Relaxed structures from a DFT study of Ru on Hf's site in free-standing monolayer 1T-HfS2

They can include metastable forms and reference structures, such as a clean host or a free molecule. Learned potentials proposed many of the starting structures, and made any amorphous part.

A slab (Hf35RuS72, charge +1, net moment 1 μB), relaxed in r2SCAN+rVV10:
108
Lattice="21.7999 0 0 -10.8999 18.8793 0 0 0 19" pbc="T T F"
S 0 4.182 8.043
S 1.717 0.995 8.079
S 5.418 1.037 8.067
S 9.075 1.045 8.067
S 12.724 1.045 8.067
S 16.377 1.04 8.063
S 20.075 0.994 8.057
S 3.619 4.176 8.052
S 7.259 4.19 8.063
S 10.9 4.194 8.066
S 14.54 4.192 8.064
S 18.18 4.177 8.051
S -1.816 7.334 8.06
S 1.814 7.334 8.06
S 5.444 7.337 8.064
S 9.082 7.344 8.069
S 12.718 7.344 8.069
S 16.355 7.338 8.066
S -3.636 10.489 8.065
S -0.001 10.487 8.062
S 3.635 10.489 8.063
S 7.27 10.499 8.068
S 10.9 10.5 8.071
S 14.53 10.499 8.07
S -5.459 13.646 8.071
S -1.821 13.638 8.065
S 1.819 13.638 8.064
S 5.459 13.645 8.069
S 9.094 13.669 8.075
S 12.707 13.673 8.08
S -7.293 16.787 8.07
S -3.647 16.781 8.067
S 0 16.781 8.065
S 3.646 16.783 8.066
S 7.292 16.787 8.066
S 10.896 16.904 8.114
Ru -0.001 0 9.499
Hf 7.242 -0.001 9.499
Hf 10.9 0 9.501
Hf 14.558 0 9.502
Hf 18.237 0.005 9.494
Hf 1.801 3.111 9.474
Hf 5.436 3.131 9.492
Hf 9.078 3.141 9.498
Hf 12.72 3.141 9.499
Hf 16.362 3.135 9.49
Hf 20 3.098 9.466
Hf -3.624 6.276 9.499
Hf -0.002 6.276 9.495
Hf 3.626 6.28 9.496
Hf 7.262 6.288 9.501
Hf 10.9 6.291 9.504
Hf 14.538 6.29 9.501
Hf -5.45 9.438 9.502
Hf -1.817 9.434 9.499
Hf 1.816 9.435 9.497
Hf 5.45 9.439 9.5
Hf 9.084 9.443 9.504
Hf 12.717 9.444 9.504
Hf -7.275 12.6 9.504
Hf -3.638 12.589 9.502
Hf 0 12.587 9.497
Hf 3.637 12.59 9.499
Hf 7.273 12.597 9.504
Hf 10.902 12.603 9.507
Hf -5.461 15.744 9.513
Hf -1.82 15.738 9.503
Hf 1.821 15.738 9.503
Hf 5.463 15.747 9.508
Hf -9.099 15.778 9.534
Hf 9.098 15.766 9.525
Hf -7.339 18.873 9.507
S 0.004 1.975 10.886
S 3.608 2.092 10.934
S 7.254 2.096 10.935
S 10.9 2.097 10.936
S 14.547 2.097 10.935
S 18.194 2.091 10.931
S -1.806 5.205 10.922
S 1.806 5.21 10.925
S 5.44 5.233 10.931
S 9.08 5.24 10.937
S 12.72 5.241 10.937
S 16.359 5.232 10.932
S -3.63 8.379 10.933
S 0 8.378 10.931
S 3.631 8.38 10.932
S 7.264 8.389 10.937
S 10.9 8.392 10.94
S 14.535 8.389 10.938
S -5.455 11.541 10.937
S -1.817 11.535 10.934
S 1.818 11.535 10.933
S 5.455 11.541 10.936
S 9.085 11.545 10.941
S 12.715 11.545 10.942
S -3.64 14.687 10.939
S 0 14.685 10.935
S 3.641 14.688 10.937
S 7.281 14.703 10.948
S -5.477 17.84 10.938
S -1.824 17.834 10.934
S 1.825 17.833 10.934
S 5.482 17.841 10.933
S -9.177 17.886 10.942
S 9.184 17.884 10.92
S -7.281 14.702 10.951
S 10.9 14.697 10.957

A slab (Hf35RuS72, charge +2, net moment 2 μB), relaxed in HSE06:
108
Lattice="21.8967 0 0 -10.9484 18.9631 0 0 0 19" pbc="T T F"
S 12.692 13.675 7.935
S -7.275 16.944 7.895
S 16.341 1.112 7.992
S 20.128 1.053 8.043
S 5.571 1.158 7.97
S 10.921 10.374 7.979
S -3.629 10.519 8.025
S 14.577 10.507 8.027
S -5.465 13.693 7.954
S -1.796 13.694 8.02
S -3.614 16.902 8.006
S 7.266 16.884 8.009
S 10.857 17.03 7.972
S 9.125 1.092 8.096
S 12.746 1.082 8.074
S 0.024 4.192 8.108
S 10.925 4.235 8.135
S 14.561 4.239 8.071
S 18.259 4.216 8.057
S -1.794 7.355 8.087
S 1.83 7.358 8.133
S 12.748 7.362 8.107
S 16.417 7.361 8.06
S 0.028 10.52 8.084
S 3.664 10.534 8.124
S 1.855 13.694 8.079
S 5.511 13.711 8.113
S 0.02 16.879 8.053
S 3.658 16.862 8.067
S 1.674 0.9 8.223
S 3.632 4.19 8.152
S 7.295 4.234 8.15
S 5.471 7.369 8.166
S 9.108 7.368 8.158
S 7.312 10.548 8.153
S 9.202 13.803 8.163
Hf -9.065 15.807 9.116
Hf 3.845 0.135 9.231
Hf 10.95 12.363 9.247
Hf 18.192 0.087 9.34
Hf -5.443 9.474 9.445
Hf -7.26 12.631 9.392
Hf -3.626 12.638 9.418
Hf -5.431 15.804 9.372
Hf -1.803 15.793 9.44
Hf 9.052 15.965 9.445
Hf 7.381 -0.002 9.522
Hf 10.973 0.011 9.513
Hf 14.583 0.022 9.496
Hf 20.079 3.137 9.503
Hf 12.767 3.17 9.541
Hf 16.413 3.19 9.475
Hf -3.633 6.315 9.49
Hf 14.614 6.302 9.518
Hf 12.832 9.406 9.538
Hf -1.809 9.472 9.5
Hf 0.016 12.635 9.493
Hf 3.658 12.652 9.534
Hf 1.82 15.807 9.494
Hf 5.437 15.84 9.535
Ru 10.749 18.866 9.493
Hf 1.779 3.079 9.553
Hf 5.485 3.23 9.59
Hf 9.132 3.168 9.587
Hf -0.001 6.294 9.561
Hf 3.612 6.309 9.571
Hf 7.287 6.32 9.596
Hf 10.95 6.307 9.598
Hf 9.07 9.418 9.606
Hf 1.822 9.477 9.559
Hf 5.451 9.491 9.564
Hf 7.302 12.674 9.552
S -7.37 14.825 10.71
S 12.733 11.665 10.82
S -3.686 14.766 10.843
S -5.562 17.919 10.802
S -0.051 1.921 10.901
S 3.66 1.981 10.905
S 14.61 2.116 10.931
S 18.22 2.101 10.885
S 16.431 5.271 10.935
S -3.661 8.441 10.913
S 14.631 8.451 10.944
S -5.499 11.632 10.852
S -1.849 11.61 10.899
S 9.235 11.646 10.903
S -0.015 14.76 10.91
S 7.372 14.84 10.939
S -1.832 17.884 10.93
S 1.825 17.914 10.935
S 5.487 17.966 10.891
S 9.014 18.078 10.869
S 7.289 2.076 10.975
S 10.957 2.095 10.98
S -1.842 5.238 10.952
S 1.804 5.201 10.994
S 5.456 5.262 11.032
S 9.121 5.268 11.025
S 12.796 5.271 10.985
S -0.015 8.427 10.968
S 3.643 8.429 10.999
S 7.287 8.441 11.035
S 10.974 8.452 10.988
S 1.825 11.61 10.958
S 5.506 11.631 10.984
S 3.655 14.776 10.954
S -9.77 17.547 10.963
S 11.189 15.681 11.105

A slab (Hf35RuS72, charge +2), relaxed in HSE06:
108
Lattice="21.8967 0 0 -10.9484 18.9631 0 0 0 19" pbc="T T F"
S 20.014 1.087 7.974
S 5.423 1.027 8.134
S 9.115 1.052 8.107
S 12.778 1.062 8.102
S 16.453 1.052 8.112
S -0.02 4.175 8.104
S 3.626 4.168 8.093
S 7.286 4.2 8.113
S 10.947 4.213 8.115
S 14.602 4.213 8.12
S 18.263 4.189 8.112
S -1.839 7.357 8.081
S 1.837 7.352 8.062
S 5.473 7.357 8.085
S 9.125 7.376 8.106
S 12.774 7.378 8.118
S 16.417 7.367 8.104
S -3.663 10.534 8.092
S 0 10.53 8.058
S 3.663 10.528 8.06
S 7.315 10.547 8.088
S 14.594 10.544 8.113
S 10.955 10.554 8.12
S -5.482 13.701 8.118
S -1.832 13.699 8.083
S 1.83 13.698 8.059
S 5.502 13.696 8.066
S 9.153 13.739 8.1
S 12.769 13.752 8.141
S -3.658 16.858 8.115
S -0.005 16.867 8.09
S 3.659 16.877 8.082
S 7.323 16.891 8.109
S 1.683 0.948 8.238
S -7.286 16.847 8.164
S 10.968 17.03 8.242
Ru 21.597 0.173 9.111
Hf 7.31 0.002 9.538
Hf 10.934 0 9.54
Hf 14.546 0.01 9.526
Hf 9.121 3.167 9.546
Hf 3.67 6.328 9.523
Hf 7.304 6.315 9.535
Hf 10.941 6.325 9.544
Hf 0.018 6.358 9.473
Hf 18.213 6.36 9.526
Hf -5.481 9.494 9.545
Hf -1.822 9.493 9.494
Hf 1.829 9.492 9.483
Hf 5.483 9.477 9.51
Hf 9.131 9.48 9.539
Hf -3.64 12.638 9.529
Hf -0.001 12.643 9.491
Hf 3.643 12.633 9.485
Hf 7.303 12.621 9.529
Hf 14.602 12.631 9.545
Hf -1.816 15.796 9.527
Hf 1.817 15.795 9.494
Hf 5.451 15.769 9.477
Hf 5.477 3.144 9.555
Hf 1.843 3.204 9.554
Hf 12.761 3.173 9.554
Hf 16.402 3.173 9.558
Hf -1.849 3.277 9.605
Hf 14.58 6.326 9.557
Hf 12.766 9.481 9.553
Hf 10.964 12.648 9.563
Hf -9.06 15.796 9.646
Hf -5.444 15.785 9.554
Hf 9.095 15.765 9.561
Hf -7.261 18.912 9.641
Hf 7.186 18.926 9.607
S -0.044 1.855 10.767
S -9.351 18.042 10.773
S 9.321 18.077 10.77
S 0.008 8.42 10.923
S 3.641 8.425 10.933
S -1.805 11.578 10.941
S 1.833 11.583 10.922
S 5.471 11.596 10.936
S 0.018 14.738 10.94
S 3.659 14.746 10.925
S 3.624 2.115 10.988
S 7.292 2.098 10.977
S 10.945 2.1 10.974
S 14.601 2.096 10.976
S 18.269 2.095 10.965
S -1.797 5.279 10.992
S 1.798 5.265 10.962
S 5.458 5.267 10.961
S 9.115 5.268 10.975
S 12.769 5.269 10.985
S 16.435 5.27 10.977
S -3.63 8.423 10.959
S 7.288 8.432 10.955
S 10.943 8.433 10.979
S 14.603 8.433 10.979
S -5.466 11.589 10.974
S 9.116 11.602 10.968
S 12.778 11.598 10.985
S -7.28 14.748 11.026
S -3.626 14.737 10.976
S 7.287 14.774 10.968
S 10.93 14.769 10.995
S -5.463 17.897 11.022
S -1.822 17.903 10.969
S 1.837 17.896 10.957
S 5.478 17.882 10.994

A slab (Hf35RuS72, charge +2, net moment 2 μB), relaxed in HSE06:
108
Lattice="21.8967 0 0 -10.9484 18.9631 0 0 0 19" pbc="T T F"
S 5.607 1.129 7.945
S 16.29 1.129 7.945
S 1.78 0.962 8.038
S 20.116 0.961 8.037
S 0 4.2 7.971
S 3.676 4.208 8.029
S 18.221 4.208 8.028
S -1.825 7.382 8.017
S 1.825 7.382 8.018
S 10.948 10.467 8.019
S -3.655 10.552 8.05
S 0 10.553 8.047
S 9.133 13.654 7.989
S 12.763 13.654 7.989
S 10.948 16.958 8.013
S 9.136 1.065 8.115
S 12.761 1.065 8.115
S 7.321 4.213 8.092
S 10.948 4.204 8.12
S 14.575 4.213 8.091
S 9.128 7.348 8.072
S 12.768 7.348 8.071
S 5.49 7.374 8.051
S 16.407 7.374 8.051
S 7.301 10.542 8.053
S 14.596 10.542 8.052
S 3.655 10.552 8.05
S -5.49 13.719 8.065
S -1.829 13.71 8.068
S 1.829 13.71 8.068
S 5.49 13.719 8.065
S -7.375 16.889 8.092
S -3.655 16.879 8.094
S 0 16.877 8.104
S 3.654 16.879 8.094
S 7.374 16.888 8.092
Hf 3.875 0.149 9.215
Hf 18.022 0.149 9.215
Ru 0 0.077 9.289
Hf -1.801 3.149 9.41
Hf 1.801 3.151 9.41
Hf -3.628 6.328 9.443
Hf 0 6.325 9.437
Hf 3.627 6.328 9.443
Hf 10.948 12.554 9.431
Hf 9.187 15.686 9.365
Hf 12.709 15.686 9.365
Hf 10.948 0.007 9.549
Hf 5.503 3.252 9.525
Hf 16.393 3.252 9.524
Hf 7.308 6.347 9.51
Hf 10.948 6.319 9.539
Hf 14.588 6.347 9.509
Hf -5.461 9.473 9.475
Hf -1.823 9.49 9.47
Hf 1.822 9.49 9.471
Hf 5.461 9.474 9.476
Hf 9.118 9.462 9.486
Hf 12.778 9.462 9.486
Hf -7.281 12.611 9.498
Hf -3.651 12.648 9.49
Hf 0 12.639 9.501
Hf 3.651 12.648 9.491
Hf 7.28 12.612 9.499
Hf -5.491 15.807 9.499
Hf -1.826 15.786 9.504
Hf 1.825 15.786 9.504
Hf 5.491 15.807 9.499
Hf 9.132 3.18 9.572
Hf 12.764 3.179 9.571
Hf -3.572 18.959 9.557
Hf 3.572 18.959 9.557
S 0 2.017 10.775
S 3.629 2.03 10.822
S 18.268 2.03 10.822
S 10.948 14.637 10.848
S -1.812 5.23 10.861
S 1.812 5.23 10.862
S 5.444 5.287 10.936
S 16.452 5.287 10.936
S -3.641 8.42 10.898
S 0 8.407 10.886
S 3.641 8.42 10.898
S 7.288 8.438 10.929
S 10.948 8.442 10.934
S 14.608 8.438 10.929
S -5.482 11.596 10.924
S -1.832 11.587 10.918
S 1.832 11.587 10.918
S 5.482 11.596 10.924
S 9.13 11.579 10.9
S 12.766 11.579 10.9
S 0 14.749 10.939
S -7.378 14.793 10.887
S -3.682 14.764 10.932
S 3.681 14.764 10.932
S 7.378 14.793 10.887
S -5.57 17.981 10.862
S 5.569 17.982 10.862
S 7.274 2.114 10.958
S 10.948 2.106 10.995
S 14.623 2.114 10.957
S 9.113 5.288 10.974
S 12.784 5.288 10.973
S -1.83 17.898 10.982
S 1.83 17.898 10.982
S -9.926 17.787 11.055
S 9.927 17.787 11.055

A slab (Hf35RuS72, charge +1, net moment 3 μB), relaxed in HSE06:
108
Lattice="21.8967 0 0 -10.9484 18.9631 0 0 0 19" pbc="T T F"
S 0 10.53 8.044
S -1.831 13.7 8.047
S 1.829 13.699 8.044
S 1.724 0.995 8.12
S 5.428 1.041 8.087
S 16.469 1.04 8.075
S 20.176 0.994 8.114
S 9.112 1.055 8.069
S 12.78 1.054 8.063
S 0.003 4.178 8.086
S 3.616 4.18 8.086
S 7.288 4.208 8.078
S 10.946 4.213 8.074
S 14.607 4.208 8.068
S 18.283 4.181 8.075
S -1.824 7.359 8.054
S 1.827 7.358 8.057
S 5.471 7.366 8.07
S 9.121 7.376 8.077
S 12.773 7.377 8.073
S 16.426 7.368 8.062
S -3.656 10.533 8.053
S 3.657 10.531 8.054
S 7.305 10.542 8.069
S 10.948 10.548 8.077
S 14.591 10.544 8.068
S -5.49 13.704 8.062
S 5.489 13.702 8.058
S 9.136 13.742 8.084
S 12.761 13.743 8.086
S -7.33 16.874 8.092
S -3.664 16.866 8.063
S -0.002 16.864 8.054
S 3.663 16.864 8.054
S 7.332 16.871 8.085
S 10.949 16.974 8.119
Ru -10.943 18.955 9.333
Hf 7.303 0.008 9.5
Hf 10.95 0.001 9.498
Hf 14.597 0.008 9.488
Hf 5.466 3.158 9.507
Hf 9.122 3.163 9.508
Hf 12.775 3.163 9.501
Hf 16.43 3.157 9.494
Hf -0.001 6.331 9.48
Hf 3.656 6.319 9.495
Hf 7.3 6.319 9.51
Hf 10.949 6.32 9.506
Hf 14.597 6.318 9.5
Hf 18.241 6.317 9.487
Hf -5.474 9.479 9.497
Hf -1.826 9.483 9.478
Hf 1.825 9.483 9.479
Hf 5.474 9.48 9.501
Hf 9.126 9.481 9.509
Hf 12.77 9.481 9.507
Hf -3.648 12.64 9.482
Hf 0 12.642 9.47
Hf 3.648 12.64 9.479
Hf 7.303 12.635 9.494
Hf 10.947 12.649 9.506
Hf 14.594 12.634 9.497
Hf -5.464 15.798 9.486
Hf -1.822 15.803 9.483
Hf 1.822 15.803 9.478
Hf 5.464 15.799 9.479
Hf -1.806 3.169 9.555
Hf 1.806 3.174 9.564
Hf -9.1 15.805 9.565
Hf 9.099 15.808 9.564
Hf -7.293 18.943 9.564
Hf 7.299 18.943 9.553
S -0.002 1.94 10.872
S 7.29 2.102 10.937
S 10.951 2.103 10.931
S 14.609 2.101 10.926
S 18.261 2.098 10.946
S -1.812 5.261 10.942
S 1.809 5.263 10.949
S 5.463 5.263 10.936
S 9.122 5.266 10.94
S 12.778 5.265 10.934
S 16.433 5.261 10.926
S -3.642 8.421 10.918
S -0.001 8.424 10.913
S 3.641 8.424 10.922
S 7.294 8.431 10.935
S 10.949 8.431 10.939
S 14.603 8.428 10.93
S -5.475 11.596 10.923
S -1.823 11.588 10.909
S 1.823 11.589 10.908
S 5.474 11.598 10.922
S 9.122 11.6 10.935
S 12.774 11.599 10.935
S 0.001 14.748 10.91
S -3.652 14.751 10.919
S 3.653 14.752 10.913
S 7.294 14.765 10.949
S -1.831 17.906 10.924
S 1.835 17.907 10.918
S 5.487 17.902 10.942
S -9.272 17.994 10.874
S 9.268 17.994 10.871
S 3.634 2.098 10.956
S -7.297 14.765 10.953
S 10.948 14.768 10.954
S -5.488 17.9 10.953

A slab (Hf35RuS72, charge +1, net moment 1 μB), relaxed in HSE06:
108
Lattice="21.8967 0 0 -10.9484 18.9631 0 0 0 19" pbc="T T F"
S 1.824 7.348 8.049
S -3.656 10.529 8.035
S -0.001 10.526 8.026
S 3.656 10.53 8.034
S 7.303 10.543 8.044
S 14.593 10.543 8.046
S -5.487 13.706 8.042
S -1.83 13.701 8.03
S 1.829 13.701 8.03
S 5.486 13.707 8.042
S 0 16.868 8.049
S 1.748 0.993 8.145
S 5.43 1.037 8.098
S 16.466 1.036 8.1
S 20.146 0.994 8.148
S 9.117 1.055 8.068
S 12.781 1.055 8.069
S 0 4.164 8.099
S 3.611 4.171 8.091
S 7.288 4.203 8.073
S 10.949 4.208 8.07
S 14.61 4.203 8.075
S 18.284 4.171 8.093
S -1.825 7.348 8.05
S 5.469 7.361 8.054
S 9.121 7.372 8.058
S 12.776 7.372 8.059
S 16.427 7.36 8.056
S 10.948 10.548 8.05
S 9.132 13.755 8.067
S 12.764 13.754 8.067
S -7.323 16.885 8.093
S -3.661 16.87 8.054
S 3.661 16.87 8.055
S 7.323 16.884 8.094
S 10.948 16.988 8.108
Ru 0.003 0.007 9.272
Hf 7.308 0.01 9.496
Hf 10.949 0.001 9.503
Hf 14.591 0.01 9.498
Hf 5.469 3.154 9.509
Hf 9.123 3.165 9.506
Hf 12.773 3.165 9.507
Hf 16.428 3.153 9.511
Hf -0.001 6.333 9.48
Hf 3.66 6.317 9.487
Hf 7.302 6.319 9.495
Hf 10.949 6.323 9.491
Hf 14.595 6.319 9.497
Hf 18.237 6.316 9.49
Hf -1.828 9.483 9.461
Hf 1.827 9.483 9.46
Hf 5.476 9.481 9.48
Hf 9.128 9.484 9.482
Hf 12.769 9.484 9.483
Hf 16.42 9.48 9.482
Hf -3.648 12.638 9.462
Hf 0 12.641 9.451
Hf 3.648 12.638 9.462
Hf 7.307 12.637 9.471
Hf 14.59 12.636 9.472
Hf 10.948 12.658 9.475
Hf -5.46 15.793 9.471
Hf -1.821 15.802 9.472
Hf 1.82 15.802 9.472
Hf 5.459 15.793 9.474
Hf -1.806 3.176 9.59
Hf 1.806 3.178 9.59
Hf -9.096 15.818 9.564
Hf 9.095 15.82 9.566
Hf -7.28 18.931 9.601
Hf 7.283 18.931 9.603
S 0 1.928 10.865
S 7.296 2.101 10.938
S 10.948 2.104 10.934
S 14.601 2.101 10.939
S 5.468 5.269 10.93
S 9.122 5.272 10.93
S 12.774 5.272 10.931
S 16.429 5.269 10.931
S -3.643 8.428 10.907
S 0 8.429 10.901
S 3.643 8.428 10.905
S 7.297 8.436 10.914
S 10.948 8.437 10.918
S 14.599 8.436 10.915
S -5.476 11.598 10.901
S -1.823 11.587 10.891
S 1.823 11.587 10.89
S 5.476 11.597 10.901
S 9.124 11.602 10.909
S 12.771 11.602 10.909
S -3.651 14.744 10.904
S 0 14.74 10.898
S 3.65 14.743 10.905
S -7.293 14.76 10.938
S 7.292 14.759 10.939
S 10.949 14.763 10.937
S -1.83 17.899 10.921
S 1.829 17.899 10.922
S -9.275 17.995 10.864
S 9.274 17.994 10.865
S 3.643 2.101 10.971
S 18.254 2.102 10.974
S -1.812 5.274 10.955
S 1.812 5.275 10.954
S -5.468 17.885 10.962
S 5.468 17.885 10.963

A slab (Hf35RuS72, net moment 2 μB), relaxed in HSE06:
108
Lattice="21.8967 0 0 -10.9484 18.9631 0 0 0 19" pbc="T T F"
S 5.454 1.054 8.045
S 12.763 13.713 8.043
S -7.305 16.861 8.038
S 1.721 1.002 8.077
S 16.464 1.042 8.09
S 20.188 0.988 8.139
S 9.118 1.051 8.066
S 12.785 1.05 8.074
S -0.015 4.191 8.083
S 3.626 4.199 8.067
S 7.294 4.211 8.062
S 10.951 4.211 8.07
S 14.609 4.208 8.076
S 18.278 4.184 8.091
S -1.82 7.361 8.079
S 1.816 7.365 8.073
S 5.466 7.371 8.069
S 9.123 7.374 8.065
S 12.777 7.373 8.07
S 16.432 7.366 8.074
S -3.649 10.532 8.068
S 0 10.531 8.071
S 3.647 10.536 8.07
S 7.298 10.543 8.067
S 10.948 10.541 8.061
S 14.598 10.541 8.064
S -5.479 13.7 8.06
S -1.826 13.696 8.065
S 1.828 13.697 8.071
S 5.478 13.708 8.071
S 9.125 13.723 8.063
S -3.655 16.859 8.061
S 0.003 16.857 8.068
S 3.663 16.859 8.078
S 7.311 16.881 8.08
S 10.943 16.973 8.077
Hf 3.611 0.01 9.449
Hf 12.746 15.83 9.449
Ru 0.001 -0.002 9.498
Hf 7.284 0.001 9.492
Hf 10.949 0 9.5
Hf 14.613 0 9.507
Hf 1.79 3.102 9.502
Hf 5.456 3.16 9.485
Hf 9.118 3.159 9.497
Hf 12.777 3.159 9.504
Hf 16.436 3.153 9.508
Hf -3.642 6.308 9.507
Hf 0.007 6.306 9.517
Hf 3.638 6.301 9.499
Hf 7.293 6.321 9.493
Hf 10.948 6.322 9.5
Hf 14.601 6.319 9.504
Hf -5.474 9.481 9.499
Hf -1.824 9.476 9.503
Hf 1.827 9.476 9.506
Hf 5.474 9.482 9.499
Hf 9.121 9.487 9.492
Hf 12.771 9.488 9.496
Hf -3.653 12.645 9.495
Hf 0.001 12.642 9.5
Hf 3.655 12.642 9.505
Hf -7.306 12.654 9.49
Hf 7.311 12.663 9.496
Hf 10.94 12.658 9.482
Hf -5.488 15.811 9.491
Hf -1.829 15.804 9.496
Hf 1.83 15.804 9.502
Hf 5.49 15.804 9.515
Hf 9.156 15.863 9.498
Hf 7.338 18.954 9.549
Hf -1.797 3.13 9.552
S 0.007 1.991 10.923
S 3.637 2.082 10.919
S 7.285 2.104 10.921
S 10.945 2.106 10.931
S 14.604 2.105 10.939
S 1.823 5.241 10.934
S 5.469 5.256 10.927
S 9.119 5.266 10.928
S 12.774 5.267 10.935
S 16.427 5.264 10.939
S -3.65 8.423 10.934
S 0 8.423 10.938
S 3.65 8.42 10.93
S 7.301 8.428 10.928
S 10.947 8.433 10.927
S 14.597 8.432 10.93
S -5.484 11.598 10.925
S -1.829 11.59 10.929
S 1.825 11.589 10.933
S 5.482 11.592 10.928
S 9.131 11.599 10.925
S 12.768 11.603 10.919
S -7.33 14.779 10.909
S -3.661 14.755 10.923
S -0.003 14.752 10.929
S 3.654 14.752 10.937
S 7.321 14.764 10.931
S 10.962 14.773 10.916
S -5.516 17.921 10.91
S -1.838 17.913 10.925
S 1.829 17.912 10.934
S -9.242 17.977 10.862
S 9.227 17.961 10.922
S 18.254 2.102 10.962
S -1.815 5.251 10.956
S 5.494 17.909 10.954

A slab (Hf35RuS72, charge +2, net moment 2 μB), relaxed in HSE06:
108
Lattice="21.8967 0 0 -10.9484 18.9631 0 0 0 19" pbc="T T F"
S -3.657 10.535 8.05
S -0.001 10.53 8.039
S 3.656 10.533 8.047
S -1.833 13.701 8.042
S 1.83 13.701 8.039
S -0.002 16.864 8.049
S 1.721 0.996 8.126
S 5.424 1.04 8.086
S 16.472 1.039 8.083
S 20.177 0.995 8.122
S 9.11 1.054 8.062
S 12.784 1.054 8.061
S 0.001 4.179 8.089
S 3.612 4.182 8.084
S 7.285 4.208 8.069
S 10.947 4.213 8.064
S 14.611 4.208 8.067
S 18.285 4.181 8.082
S -1.826 7.358 8.054
S 1.825 7.358 8.055
S 5.468 7.368 8.061
S 9.121 7.378 8.065
S 12.775 7.378 8.065
S 16.428 7.368 8.061
S 7.304 10.547 8.062
S 14.592 10.548 8.063
S 10.948 10.552 8.07
S -5.492 13.707 8.061
S 5.491 13.707 8.057
S 9.136 13.747 8.087
S 12.76 13.746 8.088
S -7.334 16.875 8.097
S -3.668 16.867 8.06
S 3.666 16.867 8.055
S 7.335 16.874 8.093
S 10.947 16.975 8.129
Ru -10.944 18.955 9.34
Hf 7.302 0.009 9.497
Hf 10.95 0.002 9.492
Hf 14.599 0.009 9.493
Hf 5.465 3.157 9.504
Hf 9.121 3.162 9.498
Hf 12.775 3.161 9.497
Hf 16.432 3.156 9.499
Hf -0.002 6.332 9.482
Hf 3.656 6.319 9.492
Hf 7.3 6.317 9.498
Hf 10.949 6.319 9.494
Hf 14.597 6.317 9.496
Hf 18.242 6.315 9.492
Hf -5.474 9.478 9.494
Hf -1.827 9.484 9.476
Hf 1.825 9.484 9.473
Hf 5.474 9.48 9.492
Hf 9.127 9.48 9.499
Hf 12.77 9.48 9.499
Hf -3.649 12.641 9.479
Hf 0 12.643 9.464
Hf 3.648 12.642 9.474
Hf 7.302 12.635 9.495
Hf 10.947 12.649 9.507
Hf 14.594 12.634 9.498
Hf -5.465 15.8 9.49
Hf -1.823 15.805 9.479
Hf 1.822 15.805 9.476
Hf 5.464 15.801 9.485
Hf -1.804 3.168 9.564
Hf 1.806 3.176 9.568
Hf -9.1 15.804 9.574
Hf 9.098 15.805 9.576
Hf -7.295 18.943 9.57
Hf 7.302 18.944 9.565
S 0 1.938 10.881
S 7.292 2.103 10.932
S 10.949 2.103 10.925
S 14.606 2.102 10.929
S -1.811 5.263 10.948
S 5.466 5.265 10.931
S 9.122 5.266 10.93
S 12.776 5.265 10.929
S 16.43 5.262 10.929
S -3.642 8.423 10.918
S 0.001 8.425 10.912
S 3.642 8.425 10.918
S 7.295 8.429 10.926
S 10.948 8.429 10.931
S 14.601 8.428 10.926
S -5.474 11.594 10.922
S -1.821 11.588 10.906
S 1.823 11.588 10.904
S 5.473 11.595 10.919
S 9.121 11.595 10.933
S 12.773 11.594 10.934
S -3.65 14.749 10.917
S 0.001 14.746 10.906
S 3.651 14.749 10.913
S -1.83 17.906 10.92
S 1.832 17.905 10.917
S 5.486 17.9 10.949
S -9.272 17.991 10.886
S 9.27 17.991 10.885
S 3.635 2.1 10.958
S 18.261 2.098 10.956
S 1.811 5.266 10.951
S -7.295 14.761 10.958
S 7.292 14.761 10.956
S 10.948 14.761 10.961
S -5.485 17.901 10.955
